Relaxed surfaces of AlSb (F-43m)

Miller indices refer to the conventional cell with roughly a = 6.2 Å. A slab's termination, or an adsorbate's site, needn't be the most stable one. Unless it was free, the lattice is the bulk crystal's, which may come from another functional.

A (110) slab (4 Al and 4 Sb atoms), relaxed in RPBE:
8
Lattice="4.4389 0 0 0 6.2775 0 0 0 20.9383" pbc="T T F"
Sb 2.219 1.597 6.865
Al 0 0.339 7.736
Al 2.219 2.947 9.23
Sb 0 4.535 9.431
Sb 2.219 1.396 11.507
Al 0 6.085 11.708
Al 2.219 3.478 13.203
Sb 0 4.736 14.074

A (110) slab (8 Al and 8 Sb atoms), relaxed in RPBE with the first 8 atoms held:
16
Lattice="4.4389 6.2775 0 -4.4389 6.2775 0 0 0 20.9383" pbc="T T F"
Sb -2.219 7.875 5.615
Sb 2.219 7.875 5.615
Al 0 0.339 6.486
Al 0 6.617 6.486
Al -2.219 9.224 7.98
Al 2.219 9.224 7.98
Sb 0 4.535 8.181
Sb 0 10.812 8.181
Sb -2.22 7.675 10.259
Sb 2.219 7.675 10.258
Al 0 6.083 10.462
Al 0 12.361 10.463
Al -2.219 3.477 11.958
Al 2.219 3.477 11.959
Sb 0 4.737 12.832
Sb 0 11.014 12.831
